Relaxed structures: Fe3Os on amorphous HfO2

The learned potential PET-MAD made the oxide and the electrode by melting and quenching. DFT then relaxed the atoms toward forces of 0.1 eV/Å.

A periodic stack of oxide and electrode (Fe74Hf42O84Os24), relaxed in r2SCAN:
224
Lattice="10.5 0 0 0 10.5 0 0 0 25.0967" pbc="T T T"
Hf 3.748 5.705 0.111
Hf 5.256 0.103 0.303
O 8.854 2.789 0.68
O 6.826 9.094 0.724
O 1.089 2.087 0.972
Hf 6.777 7.035 0.977
O 2.506 7.051 1.124
O 10.31 7.69 1.105
O 8.718 0.277 1.534
O 3.319 4.33 1.586
O 0.465 4.598 1.587
O 5.248 5.884 1.585
O 1.73 9.913 1.568
O 4.435 9.507 1.768
Hf 10.317 9.497 1.939
O 5.99 1.075 2.015
O 8.373 6.399 2.201
Hf 1.86 3.307 2.447
Hf 10.371 6.239 2.508
Hf 2.946 8.53 2.528
Hf 6.952 9.752 2.71
Hf 8.988 1.985 2.786
O 6.498 7.811 2.9
O 2.866 1.673 3.206
Hf 4.321 5.201 3.207
O 0.929 7.816 3.436
O 10.415 0.411 3.463
O 5.215 3.398 3.508
O 8.74 8.826 3.521
Hf 4.828 1.443 3.564
O 0.202 2.89 3.67
O 3.848 7.129 3.805
O 7.897 0.721 3.886
O 7.962 3.338 3.91
O 2.387 4.708 3.896
O 9.56 5.714 4.233
Hf 7.84 6.901 4.205
O 2.392 9.719 4.23
O 5.501 10.127 4.164
O 6.164 5.723 4.288
Hf 1.457 1.046 4.651
Hf 6.351 3.808 5.221
Hf 9.202 10.159 5.17
Hf 9.464 3.777 5.311
Hf 1.376 8.305 5.402
O 5.545 1.797 5.549
O 9.672 1.716 5.643
O 2.336 2.554 5.648
O 4.483 4.822 5.709
Hf 4.794 7.014 5.679
O 6.63 7.944 5.716
O 9.842 8.181 5.807
Hf 2.406 4.581 5.984
O 2.463 6.696 6.021
O 4.081 8.874 5.978
O 0.731 10.219 5.999
O 0.445 4.748 6.136
O 7.909 4.972 6.086
Hf 5.69 10.2 6.187
O 7.667 10.245 6.373
Fe 8.475 1.603 7.214
Fe 2.494 2.202 7.471
Fe 5.876 2.235 7.557
Fe 4.81 4.611 7.749
Fe 6.96 7.926 7.663
Fe 3.391 8.971 7.713
Fe 1.341 0.095 7.844
Fe 7.733 3.731 7.766
Fe 8.579 6.022 7.783
Fe 9.58 8.191 7.766
Fe 0.113 4.549 7.976
Os 2.498 6.498 8.138
Fe 4.135 0.706 8.296
Fe 4.893 6.966 8.389
Fe 10.394 2.244 8.664
Fe 2.254 4.202 8.867
Os 9.207 10.414 8.92
Fe 1.194 8.484 9.005
Fe 6.686 5.602 9.12
Fe 4.197 2.876 9.287
Fe 5.243 9.366 9.321
Os 6.903 0.737 9.405
Fe 0.018 6.346 9.452
Fe 2.05 1.784 9.747
Fe 8.758 4.443 9.843
Fe 7.786 8.574 9.789
Fe 2.834 10.041 9.858
Os 6.428 3.212 9.975
Fe 3.403 7.752 10.042
Fe 4.221 5.2 10.152
Fe 0.54 0.127 10.363
Fe 0.541 4.009 10.484
Fe 5.839 7.377 10.5
Fe 8.883 2.211 10.572
Fe 9.959 8.466 10.641
Fe 4.537 1.072 10.782
Fe 2.033 5.931 10.938
Os 8.277 6.471 11.049
Fe 2.78 3.295 11.276
Fe 8.677 0.029 11.463
Fe 6.099 5.317 11.61
Os 6.362 9.606 11.63
Os 1.728 8.503 11.734
Fe 4.024 9.503 11.836
Fe 6.749 1.418 11.944
Fe 2.395 0.69 12.068
Fe 0.557 2.107 12.065
Fe 4.95 2.938 12.346
Fe 7.298 3.585 12.341
Os 10.466 6.645 12.319
Os 4.17 7.114 12.306
Os 9.515 4.136 12.429
Fe 0.151 10.112 12.634
Fe 1.301 4.48 12.831
Fe 8.665 8.515 12.773
Fe 6.537 7.478 12.88
Os 3.688 4.822 12.957
Os 8.904 1.721 13.319
Os 8.199 5.981 13.573
Fe 2.094 6.782 13.635
Fe 2.599 2.481 13.746
Os 4.555 0.869 13.814
Os 4.977 8.868 14.023
Fe 2.527 9.645 14.04
Fe 7.088 10.273 13.995
Fe 6.006 4.818 14.06
Fe 6.469 2.333 14.332
Fe 0.472 8.328 14.346
Fe 0.893 0.899 14.467
Os 0.108 3.208 14.733
Fe 9.453 10.075 14.7
Fe 8.24 3.755 14.798
Fe 10.451 5.876 14.802
Fe 2.126 4.766 14.992
Os 4.179 6.327 15.042
Fe 8.57 7.893 15.136
Fe 6.445 7.066 15.212
Fe 4.33 3.316 15.252
Fe 8.305 1.353 15.844
Os 3.091 0.791 16.045
Fe 3.73 8.706 16.063
Os 5.622 1.034 16.201
Fe 1.962 7.091 16.223
Fe 8.41 5.494 16.343
Os 6.477 9.254 16.285
Fe 1.234 9.477 16.389
Os 1.911 2.842 16.494
Os 5.873 4.946 16.533
Fe 0.169 1.098 16.737
Fe 10.135 7.477 16.849
Fe 9.519 3.278 16.957
Os 9.038 9.694 17.015
Fe 7.06 2.965 17.105
Os 3.278 4.997 17.053
Fe 0.498 5.212 17.118
Fe 4.851 7.065 17.47
Fe 7.518 7.31 17.462
Fe 4.41 10.045 17.805
Hf 4.503 2.979 18.499
O 6.533 2.441 18.869
O 0.35 5.033 19.012
O 8.446 10.032 18.954
O 3.115 4.522 19.113
Hf 1.398 3.281 19.193
O 7.59 6.819 19.232
O 5.482 9.334 19.23
Hf 6.731 0.422 19.345
O 4.832 6.908 19.318
Hf 10.372 10.437 19.393
O 10.373 1.949 19.608
O 3.064 1.999 19.641
O 1.808 9.945 19.8
Hf 9.348 6.046 19.909
O 5.377 4.181 20.059
O 10.141 8.278 20.115
Hf 6.322 7.831 20.429
O 8.692 4.205 20.475
Hf 4.088 5.611 20.628
Hf 1.549 8.163 20.845
Hf 3.309 0.444 20.923
O 5.254 0.793 20.879
O 7.758 1.562 20.857
Hf 6.933 3.416 20.944
O 2.232 6.316 20.905
O 7.197 9.536 21.173
O 1.07 3.408 21.302
O 9.973 0.205 21.428
O 3.351 8.963 21.492
O 8.048 7.09 21.621
Hf 9.856 2.277 21.695
O 10.369 6.108 21.657
O 5.134 6.988 21.846
O 3.47 4.343 22.127
Hf 9.126 8.847 22.101
Hf 6.678 0.655 22.511
Hf 1.451 5.048 22.474
O 0.734 8.584 22.549
O 2.737 1.228 22.645
O 5.704 2.569 22.615
O 7.181 4.636 22.579
O 8.231 2.191 23.088
O 9.885 4.011 23.062
Hf 8.831 5.871 23.153
Hf 4.112 8.207 23.24
Hf 3.811 2.858 23.431
O 5.255 9.898 23.448
O 8.178 10.068 23.405
O 2.67 6.647 23.583
O 0.185 1.698 23.741
O 9.285 7.725 23.8
O 2.139 3.887 24.201
Hf 6.939 3.555 24.254
O 0.343 5.78 24.259
O 2.601 9.208 24.278
Hf 0.911 7.771 24.473
O 5.009 4.059 24.61
O 5.143 7.145 24.617
Hf 1.787 0.544 24.724
Hf 8.928 0.884 24.665
O 6.71 1.35 24.667
Hf 0.17 3.617 24.902
O 7.691 5.428 24.887
O 3.69 1.375 25.038
O 10.479 9.95 24.954

A periodic stack of oxide and electrode (Fe74Hf42O84Os24), relaxed in r2SCAN:
224
Lattice="10.5 0 0 0 10.5 0 0 0 24.8797" pbc="T T T"
O 0.616 1.102 0.061
O 6.693 9.072 0.102
Hf 5.281 3.149 0.223
O 9.302 8.172 0.278
O 0.608 4.062 0.45
Hf 7.695 0.239 0.504
O 4.554 1.304 0.676
O 7.16 2.145 0.742
Hf 2.414 7.859 1.108
O 3.76 9.357 1.1
O 0.752 6.63 1.348
O 3.561 3.528 1.391
O 4.044 6.815 1.736
O 6.836 6.952 1.688
Hf 5.466 8.471 1.664
O 9.28 10.446 1.727
O 2.273 1.032 1.861
Hf 0.241 1.437 2.066
O 9.368 3.012 2.089
O 5.816 3.851 2.075
Hf 9.856 8.317 2.238
O 6.609 10.091 2.194
O 1.288 9.089 2.289
Hf 0.093 4.753 2.449
Hf 4.022 5.009 2.612
O 9.17 6.303 2.588
Hf 3.99 1.792 2.665
Hf 7.422 2.801 2.779
O 1.111 3.012 3.14
O 2.078 5.399 3.138
O 5.872 1.548 3.484
Hf 7.349 6.485 3.582
O 8.386 8.553 3.692
O 7.883 4.443 3.847
O 5.835 8.216 3.794
O 0.296 0.535 3.857
O 3.516 0.321 4.033
O 5.426 5.57 3.978
O 3.735 3.365 4.088
O 8.223 1.45 4.224
O 3.004 7.82 4.204
O 0.335 7.948 4.151
Hf 6.91 10.303 4.158
Hf 1.798 9.738 4.301
O 0.112 5.105 4.558
Hf 1.607 6.495 4.862
Hf 1.708 3.404 4.978
Hf 4.602 8.154 5.43
O 8.241 6.567 5.451
Hf 9.699 1.023 5.598
O 10.202 2.979 5.595
Hf 4.907 4.388 5.609
Hf 9.431 8.237 5.624
O 2.058 1.536 5.732
O 2.807 5.07 5.716
O 5.565 9.988 5.669
Hf 8.767 4.517 5.768
O 8.281 9.931 5.766
O 0.381 9.823 5.938
O 5.245 2.337 6.115
O 3.003 9.38 6.081
Hf 3.965 0.748 6.175
O 6.831 4.228 6.235
O 5.143 6.451 6.343
O 0.644 7.219 6.548
Fe 0.339 3.539 7.541
Fe 10.091 6.02 7.514
Fe 6.855 2.429 7.615
Fe 1.97 1.927 7.736
Fe 2.619 4.774 7.713
Fe 8.135 9.868 7.685
Fe 0.713 10.192 7.803
Os 4.282 2.905 7.889
Fe 4.199 6.702 8.005
Fe 7.74 6.874 7.996
Fe 3.182 9.03 7.962
Fe 6.268 4.977 8.061
Fe 1.778 7.247 8.321
Os 9.197 1.81 8.364
Fe 9.903 8.14 8.618
Os 8.688 4.38 8.664
Fe 5.435 9.536 8.703
Fe 0.792 5.239 9.207
Fe 3.335 0.495 9.353
Fe 7.292 0.622 9.531
Fe 5.33 1.741 9.621
Fe 7.609 8.572 9.623
Fe 2.483 3.317 9.738
Fe 9.543 10.218 9.659
Fe 0.992 1.133 9.821
Fe 5.581 7.234 9.77
Fe 4.896 4.265 9.929
Fe 1.359 9.274 9.994
Fe 10.454 3.17 10.067
Fe 9.222 6.346 10.125
Fe 7.242 3.072 10.191
Os 3.158 5.893 10.204
Fe 6.979 5.508 10.368
Fe 3.524 8.368 10.352
Fe 1.129 7.087 10.73
Fe 9.723 8.367 11.116
Fe 5.376 9.951 11.09
Fe 8.981 1.675 11.162
Fe 9.038 4.389 11.43
Fe 1.028 4.741 11.49
Os 4.167 1.94 11.638
Fe 8.024 10.005 11.559
Fe 6.833 7.905 11.763
Fe 0.015 0.026 11.89
Os 1.608 2.252 11.937
Fe 3.341 4.122 11.939
Os 2.692 10.388 11.864
Fe 6.568 1.405 11.994
Fe 5.799 3.875 12.21
Os 5.044 6.172 12.184
Fe 10.2 6.363 12.605
Fe 7.765 5.875 12.68
Os 2.574 6.433 12.773
Os 1.274 8.593 12.91
Fe 10.097 2.717 13.027
Fe 7.814 3.168 12.972
Os 4.254 8.505 13.022
Fe 9.027 8.503 13.273
Fe 4.739 0.44 13.544
Fe 6.637 9.735 13.451
Fe 8.662 0.655 13.671
Os 1.498 4.392 13.824
Os 0.78 0.767 14.079
Fe 2.962 2.1 14.063
Fe 6.518 7.45 14.063
Fe 4.052 4.401 14.173
Fe 5.587 2.469 14.274
Os 9.424 4.558 14.439
Fe 6.441 4.865 14.591
Fe 2.829 10.065 14.629
Fe 0.615 6.707 14.765
Fe 8.636 6.714 14.834
Fe 4.581 6.514 14.897
Fe 2.692 7.881 15.114
Fe 7.863 2.651 15.236
Fe 0.289 9.016 15.196
Fe 8.066 9.011 15.272
Fe 5.114 9.03 15.509
Fe 0.899 2.929 15.598
Os 6.815 0.549 15.675
Fe 4.395 0.865 15.975
Os 9.561 0.868 15.98
Os 2.558 5.433 16.073
Fe 3.568 3.081 16.163
Os 1.811 0.877 16.432
Fe 7.714 5.056 16.543
Os 6.673 7.313 16.6
Fe 5.951 2.872 16.747
Os 0.095 5.317 16.711
Os 9.334 3.286 16.911
Os 9.397 7.463 16.96
Fe 5.092 5.062 17.179
Fe 4.086 7.226 17.166
Fe 1.487 7.55 17.197
Fe 3.223 9.467 17.248
Os 8.29 9.686 17.474
Os 0.263 9.673 17.624
Fe 1.864 3.743 17.717
O 9.431 2.154 18.475
O 5.72 2.301 18.611
Hf 3.849 1.471 18.735
O 1.992 2.282 18.909
O 4.328 10.085 18.899
O 4.117 7.539 19.031
Hf 7.628 1.53 19.12
O 4.824 4.778 19.103
Hf 8.614 5.274 19.087
Hf 5.856 8.566 19.09
O 7.24 10.048 19.073
O 0.711 0.067 19.457
O 7.086 6.764 19.587
O 7.551 3.736 19.83
O 10.264 4.203 19.858
O 9.765 6.904 19.949
Hf 0.263 2.028 19.976
Hf 3.657 6.04 20.223
Hf 0.362 8.732 20.186
Hf 5.699 3.413 20.487
O 2.23 4.668 20.564
O 3.942 2.282 20.717
O 1.812 7.263 20.696
O 8.995 1.309 20.764
O 6.466 1.438 20.788
Hf 0.481 5.594 21.108
O 6.237 8.687 21.156
Hf 7.976 7.377 21.259
O 9.218 9.036 21.27
O 4.567 4.758 21.575
O 8.896 5.466 21.658
O 1.042 2.372 21.767
O 4.063 7.203 21.95
O 1.061 9.551 21.978
Hf 2.926 3.324 22.073
Hf 7.747 1.477 22.332
O 6.705 6.204 22.54
O 6.511 3.167 22.56
Hf 2.396 8.208 22.677
O 0.284 7.15 22.787
O 1.146 4.597 22.886
Hf 5.684 9.138 23.045
Hf 7.876 4.539 23.108
O 7.956 8.264 23.116
O 9.088 2.907 23.184
O 3.747 9.68 23.197
Hf 9.912 9.106 23.288
O 6.407 0.441 23.42
Hf 4.778 5.832 23.362
O 2.567 1.979 23.604
O 8.946 0.295 23.682
Hf 0.516 2.666 23.759
O 3.972 4.037 23.784
O 2.59 6.694 24.176
O 8.978 5.614 24.447
Hf 0.538 5.875 24.364
O 5.312 7.485 24.365
O 1.514 9.056 24.455
O 6.355 4.972 24.572
Hf 7.49 7.039 24.676
Hf 2.717 0.409 24.839

A periodic stack of oxide and electrode (Fe74Hf42O84Os24), relaxed in r2SCAN:
224
Lattice="10.5 0 0 0 10.5 0 0 0 24.4794" pbc="T T T"
O 0.962 0.625 0.002
Hf 8.433 6.873 0.021
Hf 2.86 10.294 0.043
O 6.146 0.858 0.207
Hf 1.029 4.712 0.416
Hf 6.323 9.457 0.712
O 10.085 6.356 1.013
O 7.426 5.396 1.057
O 8.063 2.271 1.244
Hf 10.04 1.109 1.278
O 4.605 5.899 1.289
O 2.069 6.364 1.269
O 10.256 3.453 1.365
O 4.822 2.918 1.582
O 7.672 7.98 1.647
O 2.573 3.877 1.668
O 2.134 9.356 1.738
O 4.005 0.41 1.76
Hf 0.731 7.913 1.907
O 9.964 9.515 1.866
O 5.101 8.412 2.002
Hf 6.247 1.684 2.143
Hf 8.498 4.085 2.147
Hf 6.182 6.644 2.323
O 1.237 1.358 2.478
O 6.984 10.324 2.467
Hf 3.259 2.205 2.908
Hf 3.212 5.578 2.881
Hf 3.634 9.326 3.083
Hf 8.442 9.328 3.35
O 2.298 7.62 3.378
O 7.452 2.803 3.521
O 9.745 4.904 3.525
O 7.195 5.242 3.49
O 9.435 0.744 3.585
O 9.96 7.651 3.665
O 5.097 1.553 3.753
O 4.816 6.467 3.801
O 4.152 3.927 3.932
O 2.972 0.41 4.21
O 7.266 7.813 4.186
Hf 0.955 0.78 4.41
O 1.851 2.786 4.463
O 1.855 5.324 4.493
Hf 8.646 6.309 4.607
O 4.815 9.176 4.836
Hf 8.347 1.715 5.146
Hf 0.23 4.038 5.13
Hf 6.327 4.188 5.055
O 0.853 9.372 5.14
O 7.488 10.382 5.115
Hf 1.272 7.346 5.188
Hf 5.14 0.629 5.559
O 10.325 1.993 5.628
O 8.564 3.909 5.575
Hf 5.371 7.299 5.645
O 6.432 2.304 5.779
Hf 3.112 3.931 5.814
O 3.211 7.308 5.753
O 7.056 5.986 5.877
O 10.203 6.122 5.897
O 4.772 5.12 6.029
O 3.844 2.141 6.304
Fe 3.519 9.127 6.518
O 1.277 4.039 6.801
Fe 1.174 9.537 7.131
Fe 7.649 10.025 7.125
Fe 0.525 1.468 7.497
Fe 8.458 3.883 7.522
Fe 2.941 0.83 7.554
Fe 2.614 7.119 7.604
Fe 6.731 2.104 7.655
Fe 7.148 6.16 7.785
Fe 4.446 5.314 7.948
Fe 10.299 6.787 7.859
Os 5.346 10.204 8.107
Fe 8.847 1.351 8.313
Fe 4.409 2.613 8.3
Fe 2.063 4.878 8.303
Os 5.24 7.691 8.313
Os 9.76 9.699 8.74
Fe 6.292 4.171 8.809
Fe 7.698 8.276 8.785
Fe 3.27 9.141 8.837
Fe 10.474 3.439 8.946
Fe 1.197 8.075 9.319
Fe 1.537 0.101 9.431
Fe 2.155 2.352 9.481
Os 8.758 5.51 9.472
Os 6.689 0.805 9.743
Fe 8.127 2.96 9.746
Os 3.213 6.786 10.079
Fe 3.919 0.7 10.174
Os 3.648 4.241 10.159
Fe 5.512 5.879 10.239
Os 0.823 5.497 10.326
Fe 9.638 7.614 10.293
Fe 10.229 1.474 10.501
Fe 5.312 8.982 10.573
Fe 5.762 2.827 10.677
Os 7.265 7.261 11.005
Fe 8.146 9.875 10.953
Fe 2.706 9.067 11.124
Fe 0.261 9.494 11.095
Fe 9.653 3.886 11.305
Fe 7.33 4.598 11.331
Fe 1.412 3.327 11.512
Fe 8.098 1.943 11.898
Fe 1.208 7.293 11.92
Os 1.898 0.848 11.992
Os 5.775 0.626 12.07
Os 3.753 2.562 12.07
Fe 9.236 6.134 12.132
Fe 4.465 7.221 12.216
Fe 5.29 4.702 12.406
Os 2.839 5.229 12.468
Fe 6.463 8.894 12.71
Fe 10.042 0.323 12.808
Os 9.075 8.457 12.751
Fe 3.935 9.581 12.978
Fe 10.167 2.587 13.151
Fe 6.223 2.62 13.286
Fe 8.422 4.282 13.433
Os 0.525 5.07 13.38
Os 6.834 6.445 13.389
Fe 1.362 9.183 13.354
Fe 7.842 0.31 13.635
Fe 1.895 2.762 13.967
Fe 4.022 1.138 14.107
Fe 2.499 7.184 14.207
Fe 4.263 3.438 14.34
Fe 0.076 7.298 14.273
Fe 4.514 5.732 14.52
Os 5.069 7.924 14.649
Fe 1.808 0.564 14.761
Fe 8.064 2.458 14.837
Fe 7.504 8.412 14.794
Fe 9.79 9.501 14.846
Fe 5.797 10.309 14.839
Fe 8.735 6.177 15.008
Os 6.526 4.448 15.067
Os 10.072 1.357 15.243
Os 2.39 4.746 15.305
Fe 3.352 9.33 15.339
Fe 10.321 3.919 15.419
Os 5.852 2.068 15.965
Os 7.976 0.007 16.111
Os 1.179 8.676 16.051
Fe 3.231 2.402 16.223
Fe 0.574 6.184 16.251
Fe 6.606 6.516 16.462
Fe 8.495 4.558 16.643
Fe 3.264 6.83 16.614
Os 9.023 8.035 16.596
Fe 4.548 4.468 16.723
Fe 4.381 0.309 16.776
Fe 0.982 2.339 16.921
Fe 5.309 8.591 17.004
Fe 2.106 0.192 17.083
Fe 8.366 2.178 17.18
Fe 10.198 0.001 17.306
Fe 6.459 10.482 17.942
O 1.092 6.334 18.178
O 3.648 7.768 18.311
O 6.489 6.436 18.402
O 9.056 4.52 18.494
O 5.061 4.241 18.594
O 9.22 7.808 18.609
Hf 4.968 2.22 18.687
O 7.198 2.647 18.726
O 1.408 2.831 18.691
Hf 0.517 4.588 18.807
Hf 0.696 8.261 18.805
O 10.331 10.12 19.13
Hf 4.345 6.08 19.304
Hf 7.196 4.678 19.403
Hf 7.403 8.059 19.403
Hf 4.043 9.519 19.421
O 7.462 10.245 19.46
Hf 1.174 1.053 19.625
O 3.386 1.099 19.669
O 2.767 5.229 20.148
O 5.263 7.901 20.133
O 2.098 9.339 20.052
Hf 7.921 1.587 20.329
O 8.206 6.219 20.347
O 5.639 1.883 20.575
O 9.961 1.724 20.693
O 5.685 5.404 20.693
O 0.243 4.579 20.764
O 0.452 7.457 20.787
O 7.593 3.563 21.209
O 1.958 2.35 21.284
O 7.431 8.521 21.357
O 4.746 10.036 21.362
Hf 3.952 1.462 21.674
Hf 9.71 6.096 21.673
Hf 2.122 4.382 21.855
Hf 1.563 8.657 22.035
O 7.592 0.702 22.103
O 3.361 7.602 22.121
Hf 5.466 8.299 22.14
O 10.466 10.077 22.103
O 4.116 3.55 22.182
O 2.395 0.036 22.424
Hf 6.345 4.805 22.432
Hf 0.617 1.528 22.654
Hf 8.655 9.508 22.675
O 0.619 5.418 23.037
O 8.153 5.557 23.003
O 9.643 7.733 23.08
O 5.401 6.462 23.223
O 9.55 2.255 23.596
Hf 7.583 1.904 23.71
O 1.704 3.125 23.671
O 2.986 5.183 23.662
O 7.092 8.385 23.696
O 3.812 1.497 23.782
O 6.115 3.364 23.793
O 1.881 8.346 24.04
O 4.553 9.024 24.033
Hf 3.555 7.001 24.182
Hf 3.945 3.396 24.305
O 8.533 10.491 24.441

A periodic stack of oxide and electrode (Fe74Hf42O84Os24), relaxed in r2SCAN:
224
Lattice="10.5 0 0 0 10.5 0 0 0 24.9301" pbc="T T T"
Hf 5.305 4.281 0.135
O 4.457 0.277 0.168
Hf 2.861 1.668 0.369
Hf 3.177 6.87 0.374
Hf 7.064 7.016 0.495
O 0.95 1.063 0.789
O 6.847 10.213 0.917
O 5.126 7.616 1.014
O 8.921 6.071 1.062
O 8.663 2.677 1.246
O 1.421 6.217 1.351
O 2.872 8.638 1.391
O 3.954 5.284 1.544
O 0.281 9.072 1.466
O 6.642 5.228 1.594
Hf 6.876 1.721 1.672
Hf 4.83 9.535 1.71
Hf 8.782 9.404 1.799
O 2.622 2.989 1.935
O 5.183 2.971 1.912
Hf 8.707 4.491 2.214
O 3.099 0.456 2.306
O 7.401 7.974 2.342
Hf 1.962 4.821 2.634
O 0.106 3.728 2.651
O 8.297 0.6 2.778
Hf 1.65 9.582 2.827
O 5.573 0.694 3.041
Hf 5.396 4.884 3.19
O 7.232 3.55 3.333
Hf 3.888 2.084 3.381
O 4.567 8.88 3.618
O 0.571 0.558 3.711
O 9.378 8.857 3.679
O 8.843 5.685 3.832
O 3.492 5.493 3.958
Hf 0.396 2.44 4.186
O 1.026 5.503 4.341
O 5.919 6.496 4.321
Hf 7.869 7.473 4.251
O 2.351 3.136 4.368
O 1.966 8.315 4.424
O 5.112 3.404 4.592
Hf 8.697 0.134 4.709
O 9.015 2.227 4.813
Hf 3.914 7.364 4.785
O 3.668 0.833 4.964
O 7.18 9.192 4.98
Hf 5.345 10.206 5.025
O 6.864 1.068 5.334
Hf 7.07 3.078 5.354
Hf 9.868 5.372 5.619
Hf 2.398 4.639 5.838
O 9.295 7.285 5.834
O 0.419 3.609 5.924
O 10.094 9.91 5.933
Hf 0.609 8.227 6.034
O 8.054 4.632 6.112
O 4.579 8.673 6.181
O 3.587 6.232 6.427
Fe 2.84 1.257 6.65
O 1.015 6.065 6.76
Fe 6.938 0.7 7.214
Fe 2.837 9.413 7.234
Fe 4.91 5.094 7.388
Os 0.32 0.423 7.494
Fe 0.908 2.723 7.496
Fe 7.466 4.812 7.942
Fe 2.371 7.133 7.918
Os 5.684 8.988 7.91
Fe 5.93 2.789 8.012
Os 3.395 3.189 8.141
Fe 8.807 1.87 8.288
Os 4.501 0.677 8.462
Fe 1.077 5.001 8.555
Fe 0.726 8.915 8.845
Os 6.837 7.005 9.049
Fe 8.347 9.053 9.053
Fe 9.396 4.286 9.239
Fe 4.417 7.168 9.192
Fe 2.028 0.833 9.308
Fe 3.148 9.165 9.437
Fe 9.464 6.75 9.482
Os 6.961 0.708 9.556
Fe 0.266 2.531 9.638
Fe 5.499 4.719 9.552
Fe 3.196 5.274 9.681
Fe 10.022 0.173 9.947
Fe 7.392 3.077 10.111
Fe 4.835 2.3 10.229
Os 1.414 7.13 10.298
Fe 5.634 9.179 10.325
Fe 2.591 3.135 10.56
Fe 7.8 5.289 10.688
Fe 0.952 4.801 10.907
Fe 9.918 8.532 11.146
Fe 3.61 0.342 11.326
Fe 8.853 1.665 11.349
Fe 1.518 9.653 11.33
Fe 7.727 7.63 11.353
Fe 3.557 7.892 11.368
Os 5.595 6.452 11.534
Fe 7.808 9.989 11.472
Fe 1.036 1.72 11.668
Fe 5.719 3.866 11.771
Fe 9.559 3.917 11.787
Os 6.077 1.169 12.052
Fe 3.454 5.023 12.071
Os 9.943 6.412 12.415
Fe 10.078 0.036 12.559
Fe 5.34 9.055 12.6
Fe 3.721 2.646 12.709
Fe 1.896 6.704 12.768
Fe 7.64 3.09 12.899
Fe 7.64 5.428 13.047
Fe 1.434 3.842 13.095
Fe 2.88 9.023 13.314
Os 8.479 8.844 13.48
Fe 4.126 6.884 13.57
Fe 4.23 0.42 13.66
Os 1.779 0.737 13.721
Fe 8.097 0.857 13.738
Os 10.079 2.271 13.873
Fe 5.419 4.76 13.879
Os 6.498 7.334 13.942
Os 0.494 8.496 13.867
Fe 9.478 4.539 14.222
Os 5.854 2.111 14.492
Fe 6.393 10.001 14.575
Os 2.993 4.976 14.732
Fe 0.653 6.082 14.709
Fe 8.936 6.927 14.901
Fe 4.496 8.67 15.059
Os 3.307 2.416 15.162
Fe 10.023 0 15.302
Fe 7.818 3.312 15.268
Fe 2.421 7.457 15.318
Fe 7.119 5.532 15.594
Fe 1 3.858 15.679
Os 2.042 9.784 15.812
Fe 4.546 0.292 15.99
Fe 1.135 1.6 15.955
Fe 5.208 4.133 16.089
Os 8.175 9.053 16.099
Os 7.71 1.036 16.31
Fe 4.169 6.342 16.448
Fe 6.196 7.66 16.366
Os 0.065 8.093 16.441
Os 9.686 5.316 16.616
Fe 9.723 2.629 16.911
Fe 5.359 2.087 17.125
Fe 1.692 5.806 17.069
Fe 3.022 3.664 17.258
Fe 3.705 8.539 17.382
Fe 6.03 9.737 17.41
Os 2.881 0.927 17.51
Fe 7.71 4.021 17.496
Fe 8.044 6.916 17.555
Fe 5.981 5.581 17.791
Hf 10.39 0.13 18.283
O 0.457 8.71 18.424
O 0.11 2.252 18.59
Hf 7.352 1.453 18.981
O 5.419 1.914 19.052
O 1.571 5.849 19.084
O 7.75 3.403 19.244
O 3.596 8.008 19.225
O 2.972 3.873 19.298
Hf 3.654 5.976 19.295
Hf 10.42 7.013 19.323
O 6.207 9.885 19.369
O 2.981 0.839 19.54
O 8.358 7.374 19.471
O 8.733 10.473 19.537
O 5.507 5.179 19.589
Hf 0.829 3.834 19.782
Hf 4.229 9.731 19.981
Hf 7.567 5.303 20.102
O 9.674 5.148 20.153
O 0.535 0.266 20.306
Hf 4.137 2.58 20.379
Hf 7.322 8.714 20.607
O 0.527 7.734 21.002
O 7.419 1.506 21.066
O 10.187 2.772 21.085
O 6.805 6.828 21.313
Hf 9.386 0.934 21.355
O 3.616 6.287 21.397
O 2.365 2.626 21.474
O 5.378 8.83 21.522
O 2.772 9.222 21.532
Hf 1.962 0.617 21.627
O 4.202 0.763 21.596
O 1.176 4.817 21.686
O 5.049 3.431 21.911
O 7.681 4.254 21.852
O 8.427 9.57 22.035
Hf 1.975 7.338 22.186
Hf 9.652 4.379 22.359
Hf 6.743 2.545 22.641
Hf 5.308 6.812 22.668
O 0.234 0.519 22.838
O 9.523 6.305 22.859
Hf 2.646 4.118 23.011
O 8.826 2.268 23.147
O 6.251 0.545 23.197
Hf 4.465 9.945 23.164
O 3.712 7.973 23.559
O 2.502 0.17 23.698
O 4.143 5.455 23.834
O 1.81 5.88 23.821
O 6.298 8.328 23.805
O 0.969 8.115 23.855
Hf 7.648 9.816 23.877
O 6.513 5.691 23.995
O 1.492 2.868 24.076
O 3.942 2.993 24.273
O 9.997 4.336 24.405
Hf 0.674 9.939 24.507
Hf 10.341 6.451 24.595
O 6.586 2.749 24.7
Hf 10.053 2.31 24.756
O 9.231 0.208 24.906
O 8.683 8.237 24.882
